Relaxed point defects in Be2GaCuTe4 (I-4)

Each is one defect in a periodic cell, named by the atoms that it adds and removes. Nearby atoms may have rearranged, and its site needn't be the most stable one. Unless it was free, the lattice is the bulk crystal's, which may come from another functional.

Ga in place of one Te atom (Be12Cu6Ga7Te23, charge -3), loosely relaxed in r2SCAN:
48
Lattice="2.9212 -8.7637 -5.8201 2.9212 8.7637 -5.8201 8.7637 -2.9212 5.8201" pbc="T T T"
Be 5.793 -2.91 -8.718
Te 4.401 -4.256 -7.286
Te 7.344 -1.558 -7.345
Te 4.314 1.629 -7.3
Ga 5.845 0.029 -5.857
Be 3.047 -8.728 -5.759
Be 2.968 -2.934 -5.85
Be 8.755 -2.902 -5.815
Ga 5.588 -6.201 -5.454
Te 7.445 -4.36 -4.384
Te 13.29 -4.307 -4.36
Te 10.125 -1.456 -4.363
Te 4.296 -1.485 -4.342
Te 7.436 1.526 -4.347
Te 4.255 4.376 -4.326
Ga 4.006 -7.437 -4.106
Cu 5.741 -8.726 -3.098
Be 2.93 -5.871 -2.971
Be 8.718 -5.83 -2.952
Cu 5.881 -2.952 -2.927
Cu 11.683 -2.904 -2.921
Be 2.974 0.007 -2.898
Be 8.782 0.007 -2.948
Cu 5.837 2.933 -2.896
Te 7.211 -7.239 -1.606
Te 10.31 -10.367 -1.49
Te 4.396 -4.54 -1.547
Te 10.266 -4.525 -1.513
Te 1.442 -1.309 -1.498
Te 7.303 -1.343 -1.514
Te 4.417 1.346 -1.475
Te 10.24 1.374 -1.494
Te 7.297 4.526 -1.507
Be 5.854 -5.856 -0.092
Ga 8.847 -8.666 -0.044
Ga 2.974 -2.909 -0.042
Ga 8.8 -2.928 -0.022
Be 5.834 -0.008 -0.049
Be 11.659 0.011 0.017
Ga 8.745 2.941 0.065
Te 7.174 -4.436 1.443
Te 10.404 -7.19 1.54
Te 4.545 -1.42 1.491
Te 10.345 -1.419 1.52
Te 7.156 1.395 1.497
Cu 8.769 -5.803 2.908
Be 5.883 -2.9 2.882
Cu 8.776 0.043 2.948

Ga in place of one Te atom (Be12Cu6Ga7Te23, charge -2, atomic moments summing to 0.5 μB), loosely relaxed in r2SCAN:
48
Lattice="2.9212 -8.7637 -5.8201 2.9212 8.7637 -5.8201 8.7637 -2.9212 5.8201" pbc="T T T"
Be 5.795 -2.912 -8.735
Be 5.899 2.832 -8.699
Te 7.326 -1.546 -7.351
Te 4.404 -4.273 -7.292
Te 4.32 1.605 -7.28
Be 2.967 -2.95 -5.858
Be 2.999 -8.741 -5.8
Be 8.762 -2.907 -5.831
Ga 5.842 0.014 -5.832
Ga 5.628 -6.139 -5.532
Te 7.448 -4.346 -4.385
Te 13.271 -4.323 -4.369
Te 10.122 -1.466 -4.355
Te 4.282 -1.497 -4.335
Te 7.436 1.52 -4.343
Te 4.256 4.377 -4.33
Ga 4.024 -7.443 -4.206
Cu 5.785 -8.695 -2.963
Be 8.755 -5.804 -2.955
Cu 5.879 -2.945 -2.931
Cu 11.696 -2.906 -2.921
Be 2.964 0.002 -2.904
Be 8.776 0.011 -2.937
Cu 5.839 2.936 -2.912
Te 10.277 -10.343 -1.5
Te 7.269 -7.176 -1.54
Te 4.395 -4.505 -1.52
Te 10.277 -4.511 -1.507
Te 1.438 -1.341 -1.523
Te 7.299 -1.346 -1.51
Te 4.42 1.353 -1.498
Te 10.243 1.367 -1.498
Te 7.287 4.526 -1.518
Be 5.831 0.006 -0.057
Ga 8.813 -8.726 -0.024
Be 5.85 -5.826 -0.047
Ga 2.943 -2.896 -0.02
Ga 8.798 -2.923 -0.021
Be 11.658 0.012 0.016
Ga 8.74 2.935 0.039
Te 10.41 -7.288 1.501
Te 7.186 -4.408 1.473
Te 4.5 -1.378 1.488
Te 10.341 -1.422 1.516
Te 7.159 1.407 1.489
Cu 8.79 -5.853 2.872
Be 5.851 -2.88 2.886
Cu 8.773 0.042 2.933

Ga in place of one Cu atom (Be12Cu5Ga7Te24, charge +2), loosely relaxed in r2SCAN:
48
Lattice="2.9212 -8.7637 -5.8201 2.9212 8.7637 -5.8201 8.7637 -2.9212 5.8201" pbc="T T T"
Be 5.816 -2.904 -8.682
Te 4.334 -4.267 -7.318
Te 7.332 -1.558 -7.321
Te 4.347 1.569 -7.343
Ga 5.755 -0.052 -5.862
Ga 5.797 -5.766 -5.762
Be 8.705 -2.892 -5.797
Ga 11.689 0 -5.811
Te 7.441 1.455 -4.361
Te 4.248 4.392 -4.366
Te 4.262 -7.344 -4.332
Te 7.429 -4.339 -4.304
Te 13.277 -4.346 -4.323
Te 4.246 -1.523 -4.322
Te 10.095 -1.493 -4.325
Be 2.894 -0.025 -2.977
Cu 5.846 -8.746 -2.91
Be 2.917 -5.848 -2.936
Be 8.755 -5.842 -2.895
Cu 5.846 -2.911 -2.906
Cu 11.672 -2.936 -2.911
Be 8.785 -0.032 -2.862
Ga 5.842 2.923 -2.893
Te 10.238 -10.352 -1.495
Te 7.272 -7.194 -1.485
Te 4.42 -4.51 -1.522
Te 10.247 -4.502 -1.5
Te 7.281 -1.353 -1.489
Te 1.446 -1.349 -1.5
Te 4.361 1.317 -1.455
Te 10.279 1.342 -1.49
Te 7.324 4.529 -1.45
Ga 3.017 -2.874 -0.056
Be 11.656 -5.853 -0.014
Be 5.872 -5.798 -0.035
Ga 8.773 -2.939 -0.004
Be 11.669 -0.068 -0.03
Be 5.901 -0.021 0.013
Ga 8.809 2.845 0.074
Te 10.343 -7.275 1.495
Te 7.196 -4.425 1.497
Te 4.513 -1.401 1.505
Te 10.333 -1.429 1.492
Te 7.172 1.417 1.526
Be 5.878 -2.904 2.847
Cu 8.781 -5.845 2.908
Cu 8.761 -0.016 2.918
Be 8.767 -2.924 5.798

Ga in place of one Be atom (Be11Cu6Ga7Te24, charge +1), loosely relaxed in r2SCAN:
48
Lattice="2.9212 -8.7637 -5.8201 2.9212 8.7637 -5.8201 8.7637 -2.9212 5.8201" pbc="T T T"
Be 5.856 -2.948 -8.707
Cu 8.795 -0.025 -8.692
Be 5.822 2.947 -8.7
Te 4.36 -4.28 -7.302
Te 7.324 -1.578 -7.314
Te 4.354 1.581 -7.311
Ga 5.901 -5.813 -5.832
Be 8.767 -2.911 -5.832
Ga 5.851 0.01 -5.817
Ga 11.649 0.031 -5.785
Be 8.757 2.914 -5.831
Ga 5.864 5.8 -5.782
Te 7.441 -4.323 -4.318
Te 4.273 -1.494 -4.342
Te 10.094 -1.487 -4.322
Te 7.421 1.504 -4.325
Te 4.244 4.34 -4.321
Te 4.35 -7.268 -4.235
Te 13.169 -4.415 -4.243
Be 2.947 0.017 -2.961
Be 8.727 5.814 -2.954
Be 8.764 -5.836 -2.921
Cu 5.843 -2.912 -2.911
Cu 11.65 -2.892 -2.876
Be 8.75 0.004 -2.92
Cu 5.839 2.923 -2.908
Cu 11.656 2.891 -2.948
Te 10.177 -10.262 -1.584
Te 1.503 -1.435 -1.593
Te 7.278 -7.173 -1.493
Te 4.42 -4.492 -1.491
Te 10.24 -4.5 -1.487
Te 7.279 -1.344 -1.499
Te 4.407 1.337 -1.506
Te 10.245 1.342 -1.502
Te 7.266 4.505 -1.502
Be 11.687 -5.839 -0.013
Ga 8.756 -2.919 0.003
Ga 0.004 -0.007 -0.009
Be 5.835 -0.014 -0.026
Be 11.674 -0.003 -0.014
Ga 8.717 2.882 -0.034
Te 10.357 -7.275 1.488
Te 7.171 -4.417 1.486
Te 4.494 -1.426 1.485
Te 10.341 -1.426 1.487
Te 7.157 1.417 1.486
Cu 8.784 0.03 2.878

Be in place of one Cu atom (Be33Cu15Ga16Te64, charge +1), relaxed in r2SCAN:
128
Lattice="0 -11.685 -11.6403 -11.685 0 -11.6403 11.685 0 -11.6403" pbc="T T T"
Be 0 -11.682 -34.912
Te -1.504 -10.099 -30.608
Be -2.919 -8.792 -29.088
Te -4.27 -10.196 -27.606
Te 1.528 -10.162 -27.569
Te -1.523 -7.363 -27.569
Be -2.918 -11.676 -26.215
Be 2.918 -11.681 -26.155
Be 0.003 -8.761 -26.187
Be -2.912 -5.844 -26.156
Te 4.438 -10.352 -24.781
Te -7.264 -10.346 -24.776
Te -1.394 -10.292 -24.806
Te -4.431 -7.173 -24.78
Te 1.398 -7.234 -24.805
Te -1.421 -4.495 -24.774
Be -5.84 -11.682 -23.275
Be 0.029 -11.683 -23.272
Ga 2.944 -8.811 -23.27
Ga -2.939 -8.713 -23.267
Be -0.026 -5.841 -23.272
Be 5.843 -5.845 -23.275
Te -10.341 -10.251 -21.783
Te 1.341 -10.254 -21.769
Te -4.487 -10.249 -21.789
Te 7.187 -10.249 -21.782
Te -7.183 -7.276 -21.784
Te -1.338 -7.267 -21.767
Te 4.491 -7.276 -21.789
Te -4.503 -4.406 -21.778
Te 1.344 -4.417 -21.793
Te -1.336 -1.433 -21.782
Cu -8.759 -11.683 -20.381
Cu -2.916 -11.682 -20.374
Be -5.845 -8.759 -20.362
Be 0.002 -8.761 -20.35
Be 5.849 -8.766 -20.362
Cu -2.926 -5.835 -20.368
Cu 2.922 -5.841 -20.374
Be -5.84 -2.919 -20.361
Be -0.001 -2.923 -20.365
Be 5.845 -2.921 -20.366
Te -1.497 -10.101 -18.951
Te 4.346 -10.097 -18.953
Te -10.175 -7.427 -18.971
Te -4.342 -7.427 -18.954
Te 1.501 -7.423 -18.952
Te -7.34 -4.256 -18.956
Te -1.497 -4.259 -18.952
Te 4.346 -4.256 -18.955
Te -4.34 -1.583 -18.955
Te -7.35 -10.105 -18.943
Te 7.355 -7.42 -18.944
Te 1.505 -1.571 -18.948
Ga -5.831 -11.682 -17.461
Ga 0.004 -11.682 -17.461
Ga -11.635 -5.824 -17.485
Ga -5.834 -5.833 -17.475
Ga -0.002 -5.843 -17.461
Ga 5.836 -5.845 -17.461
Be -8.753 -2.91 -17.452
Be -2.929 -2.929 -17.45
Ga -0.044 -0.018 -17.484
Be -2.918 -8.761 -17.446
Be 2.921 -8.764 -17.446
Be -8.762 -8.734 -17.447
Be 2.92 -2.922 -17.443
Be 8.768 -2.919 -17.445
Te -4.255 -10.197 -15.96
Te 1.582 -10.196 -15.96
Te -7.411 -7.328 -15.965
Te -1.578 -7.329 -15.959
Te 4.259 -7.328 -15.958
Te -4.263 -4.357 -15.956
Te 1.583 -4.357 -15.96
Te 7.44 -4.372 -15.96
Te -10.097 -4.342 -15.957
Te -7.419 -1.483 -15.956
Te -1.582 -1.498 -15.955
Te 4.25 -1.468 -15.959
Cu -5.831 -8.762 -14.557
Cu 0.003 -8.762 -14.556
Cu 5.837 -8.763 -14.557
Be -8.763 -5.848 -14.575
Cu 0.006 -2.928 -14.553
Cu 5.846 -2.92 -14.563
Be -2.916 -11.682 -14.541
Be 2.922 -11.681 -14.546
Be -2.918 -5.844 -14.545
Be 2.92 -5.842 -14.541
Cu -5.839 -2.919 -14.549
Te -1.418 -10.344 -13.137
Te -4.416 -7.179 -13.135
Te 1.423 -7.18 -13.135
Te -7.28 -4.515 -13.137
Te -1.418 -4.507 -13.137
Te 4.419 -4.499 -13.139
Te -10.262 -1.333 -13.138
Te -4.399 -1.324 -13.137
Te 1.427 -1.344 -13.132
Te 7.271 -1.339 -13.138
Ga -8.767 -2.912 -11.652
Ga -2.916 -2.929 -11.652
Ga -2.917 -8.766 -11.65
Ga 2.92 -8.761 -11.65
Be 0.003 -5.844 -11.63
Be 5.834 -5.831 -11.625
Ga 2.931 -2.926 -11.634
Ga 8.758 -2.915 -11.635
Be 5.854 -0.009 -11.624
Te -1.342 -1.423 -10.153
Te -1.339 -7.277 -10.143
Te -4.502 -4.407 -10.143
Te 1.34 -4.406 -10.141
Te -7.178 -1.434 -10.144
Te 4.506 -1.432 -10.138
Be 0.003 -8.764 -8.737
Cu -2.918 -5.843 -8.741
Cu 2.93 -5.834 -8.743
Be 0.004 -2.916 -8.725
Cu 2.931 -0.001 -8.729
Cu 8.762 -0.006 -8.742
Te -1.499 -4.27 -7.307
Te -4.341 -1.584 -7.317
Te 1.501 -1.579 -7.313
Ga 5.837 -0.008 -5.834
Te -1.58 -1.483 -4.32
Cu 0.001 -2.912 -2.916

One Cu vacancy (Be32Cu15Ga16Te64, charge -1), relaxed in r2SCAN:
127
Lattice="0 -11.685 -11.6403 -11.685 0 -11.6403 11.685 0 -11.6403" pbc="T T T"
Be -0.001 -8.763 -31.989
Te -1.495 -10.108 -30.586
Ga -5.835 -11.677 -29.098
Ga 0.045 -11.65 -29.07
Be 2.89 -8.798 -29.063
Be -2.892 -8.733 -29.062
Ga -0.047 -5.88 -29.071
Te -4.253 -10.199 -27.597
Te 1.518 -10.135 -27.544
Te -1.52 -7.393 -27.545
Be -2.892 -11.67 -26.154
Be 2.899 -11.652 -26.227
Be -2.899 -5.877 -26.227
Be 2.891 -5.859 -26.155
Te -7.264 -10.347 -24.777
Te -1.369 -10.301 -24.84
Te 4.408 -10.343 -24.778
Te -4.407 -7.185 -24.776
Te 1.37 -7.23 -24.839
Te -1.42 -4.517 -24.787
Be -0.036 -11.658 -23.3
Be 5.834 -11.677 -23.277
Ga -2.884 -8.811 -23.329
Ga 2.883 -8.72 -23.329
Be -5.834 -5.851 -23.276
Be 0.036 -5.872 -23.301
Be 5.836 -5.841 -23.27
Ga 2.923 -2.931 -23.285
Be 0 -0.001 -23.267
Te 7.184 -10.251 -21.781
Te -10.346 -10.249 -21.777
Te -4.5 -10.246 -21.789
Te 1.343 -10.246 -21.797
Te -7.184 -7.276 -21.781
Te -1.343 -7.283 -21.799
Te 4.499 -7.283 -21.792
Te -4.5 -4.406 -21.784
Te 1.338 -4.412 -21.787
Te -1.343 -1.438 -21.783
Cu 2.916 -11.679 -20.388
Cu 8.77 -11.681 -20.372
Be -5.843 -8.77 -20.367
Be 0 -8.764 -20.384
Be 5.843 -8.758 -20.367
Cu -2.914 -5.849 -20.387
Cu 2.924 -5.844 -20.386
Be -5.842 -2.921 -20.367
Be 0.006 -2.922 -20.367
Be 5.842 -2.922 -20.367
Te -7.346 -10.098 -18.953
Te -1.499 -10.1 -18.963
Te 4.345 -10.104 -18.959
Te -4.344 -7.423 -18.961
Te 1.499 -7.428 -18.964
Te 7.346 -7.431 -18.953
Te -7.34 -4.259 -18.956
Te -1.498 -4.261 -18.961
Te 4.345 -4.263 -18.959
Te -4.344 -1.582 -18.957
Te 1.497 -1.582 -18.954
Te -10.19 -7.42 -18.947
Be -2.924 -8.765 -17.455
Be 2.922 -8.763 -17.455
Ga -5.851 -5.852 -17.458
Ga 0.004 -5.843 -17.473
Ga 5.853 -5.842 -17.472
Be 2.924 -2.918 -17.455
Be 8.76 -2.926 -17.455
Be -8.773 -2.929 -17.448
Be -2.914 -2.915 -17.449
Te -4.267 -10.198 -15.967
Te 1.58 -10.2 -15.965
Te -7.433 -7.33 -15.958
Te -1.581 -7.327 -15.964
Te 4.266 -7.329 -15.965
Te -10.111 -4.367 -15.968
Te -4.261 -4.354 -15.965
Te 1.581 -4.356 -15.964
Te 7.425 -4.359 -15.962
Te -7.425 -1.488 -15.965
Te -1.575 -1.478 -15.969
Te 4.26 -1.485 -15.962
Cu -5.849 -8.763 -14.558
Cu 0.001 -8.763 -14.558
Cu 5.851 -8.763 -14.556
Cu -5.842 -2.921 -14.554
Cu 0.001 -2.914 -14.56
Cu 5.844 -2.921 -14.563
Be -2.921 -5.839 -14.544
Be 2.925 -5.842 -14.548
Be -8.764 -0.003 -14.544
Be 8.76 0 -14.549
Te -1.424 -10.347 -13.137
Te -4.421 -7.18 -13.137
Te 1.424 -7.18 -13.136
Te -7.267 -4.505 -13.141
Te -1.421 -4.501 -13.136
Te 4.423 -4.505 -13.136
Te -10.263 -1.341 -13.134
Te -4.419 -1.339 -13.138
Te 1.421 -1.327 -13.144
Te 7.264 -1.337 -13.136
Ga 2.912 -2.913 -11.661
Ga 8.774 -2.932 -11.661
Ga -2.923 -8.76 -11.644
Ga 2.922 -8.767 -11.643
Be -0.002 -5.842 -11.627
Ga -2.924 -2.913 -11.644
Be -5.838 -0.003 -11.629
Te -1.341 -7.278 -10.138
Te -4.501 -4.407 -10.143
Te 1.343 -4.405 -10.142
Te -7.186 -1.436 -10.144
Te -1.338 -1.432 -10.147
Te 4.501 -1.436 -10.146
Cu -2.922 -5.842 -8.733
Cu 2.917 -5.847 -8.731
Be -0.006 -2.922 -8.726
Cu -8.762 -0.001 -8.733
Cu -2.922 0 -8.745
Te -1.496 -4.261 -7.313
Te -4.344 -1.582 -7.32
Te 1.499 -1.582 -7.321
Ga -5.853 -0.003 -5.833
Ga -0.004 -0.001 -5.833
Te -1.582 -1.487 -4.324
Cu 0.001 -2.927 -2.92

Cu in place of one Be atom (Be31Cu17Ga16Te64, charge -1), relaxed in r2SCAN:
128
Lattice="0 -11.685 -11.6403 -11.685 0 -11.6403 11.685 0 -11.6403" pbc="T T T"
Te -1.495 -10.1 -30.608
Be -2.917 -8.768 -29.098
Be 2.92 -8.763 -29.096
Te -4.267 -10.198 -27.609
Te 1.577 -10.2 -27.607
Te -1.583 -7.326 -27.606
Cu -0.001 -8.762 -26.202
Be -2.922 -5.84 -26.184
Te -7.279 -10.344 -24.769
Te -1.426 -10.346 -24.78
Te 4.423 -10.349 -24.78
Te -4.423 -7.184 -24.781
Te 1.421 -7.178 -24.781
Te -1.433 -4.497 -24.78
Ga -2.927 -8.762 -23.285
Ga 2.923 -8.762 -23.296
Be -5.846 -5.845 -23.273
Be -0.004 -5.83 -23.278
Be 5.841 -5.843 -23.275
Ga -8.779 -8.772 -23.245
Ga -2.911 -2.919 -23.244
Te -4.506 -10.251 -21.782
Te 1.34 -10.248 -21.785
Te 7.191 -10.247 -21.791
Te -7.171 -7.267 -21.787
Te -1.343 -7.273 -21.787
Te 4.499 -7.277 -21.786
Te -4.521 -4.423 -21.786
Te 1.34 -4.398 -21.798
Te -10.315 -10.218 -21.735
Te -1.378 -1.472 -21.734
Cu -8.755 -11.682 -20.371
Be -11.661 -8.754 -20.37
Be -5.847 -8.76 -20.366
Be -0.003 -8.761 -20.367
Be 5.847 -8.769 -20.378
Cu -2.928 -5.843 -20.379
Cu 2.912 -5.838 -20.392
Be -5.842 -2.927 -20.366
Be -0.027 -2.934 -20.371
Te -7.34 -10.104 -18.956
Te -1.498 -10.104 -18.958
Te 4.35 -10.103 -18.959
Te -10.186 -7.416 -18.954
Te -4.345 -7.428 -18.956
Te 1.497 -7.423 -18.958
Te 7.343 -7.427 -18.965
Te -7.343 -4.258 -18.955
Te -1.5 -4.27 -18.953
Te 4.339 -4.262 -18.963
Te -4.347 -1.585 -18.957
Te 1.493 -1.588 -18.969
Ga -5.847 -11.674 -17.471
Be 2.916 -8.773 -17.452
Ga -11.672 -5.844 -17.467
Ga -5.844 -5.843 -17.467
Ga -0.016 -5.845 -17.467
Ga 5.84 -5.845 -17.473
Be -8.766 -2.921 -17.45
Be -2.922 -2.923 -17.455
Be 2.912 -2.921 -17.457
Be 8.764 -2.917 -17.453
Ga -5.842 -0.016 -17.471
Ga -0.001 -0.002 -17.485
Be -2.925 -8.766 -17.45
Te -4.274 -10.201 -15.971
Te 1.582 -10.205 -15.957
Te -7.426 -7.331 -15.966
Te -1.583 -7.328 -15.966
Te 4.261 -7.333 -15.965
Te -10.107 -4.358 -15.966
Te -4.261 -4.354 -15.966
Te 1.579 -4.363 -15.965
Te 7.419 -4.356 -15.965
Te -7.416 -1.488 -15.971
Te -1.579 -1.486 -15.965
Te 4.262 -1.49 -15.968
Cu -5.842 -8.759 -14.559
Cu -0.005 -8.757 -14.571
Cu 5.834 -8.773 -14.552
Cu -5.844 -2.925 -14.56
Cu 0.001 -2.924 -14.561
Cu 5.845 -2.917 -14.553
Be -2.926 -0.001 -14.55
Be 2.923 0 -14.551
Be -2.936 -11.662 -14.545
Be 2.915 -5.851 -14.542
Be -8.759 -5.839 -14.548
Be -2.928 -5.846 -14.548
Be -8.757 -0.026 -14.545
Te -1.461 -10.313 -13.192
Te -10.227 -1.377 -13.19
Te -4.435 -7.166 -13.136
Te 1.427 -7.191 -13.136
Te -7.251 -4.521 -13.138
Te -1.422 -4.508 -13.141
Te 4.418 -4.506 -13.142
Te -4.425 -1.337 -13.137
Te 1.425 -1.339 -13.138
Te 7.274 -1.346 -13.127
Ga -2.918 -8.777 -11.696
Ga -8.77 -2.914 -11.696
Ga -2.925 -2.926 -11.656
Be -0.001 -5.857 -11.636
Ga 2.923 -2.926 -11.644
Be -5.858 -0.001 -11.631
Be -0.002 -0.001 -11.633
Be 5.853 -0.002 -11.632
Cu 11.681 -0.005 -11.643
Te -1.344 -7.29 -10.158
Te -7.195 -1.441 -10.151
Te -4.502 -4.41 -10.144
Te 1.339 -4.413 -10.145
Te -1.344 -1.438 -10.146
Te 4.502 -1.435 -10.143
Cu -2.913 -5.85 -8.751
Cu 2.927 -5.843 -8.739
Be -5.851 -2.919 -8.738
Be -0.001 -2.925 -8.727
Cu -2.924 -0.002 -8.738
Cu 2.922 0.001 -8.738
Cu 8.753 -0.003 -8.731
Te -1.5 -4.265 -7.317
Te -4.352 -1.585 -7.32
Te 1.495 -1.582 -7.319
Ga -0.003 -0.002 -5.815
Te -1.589 -1.484 -4.317
Cu -0.001 -2.931 -2.931
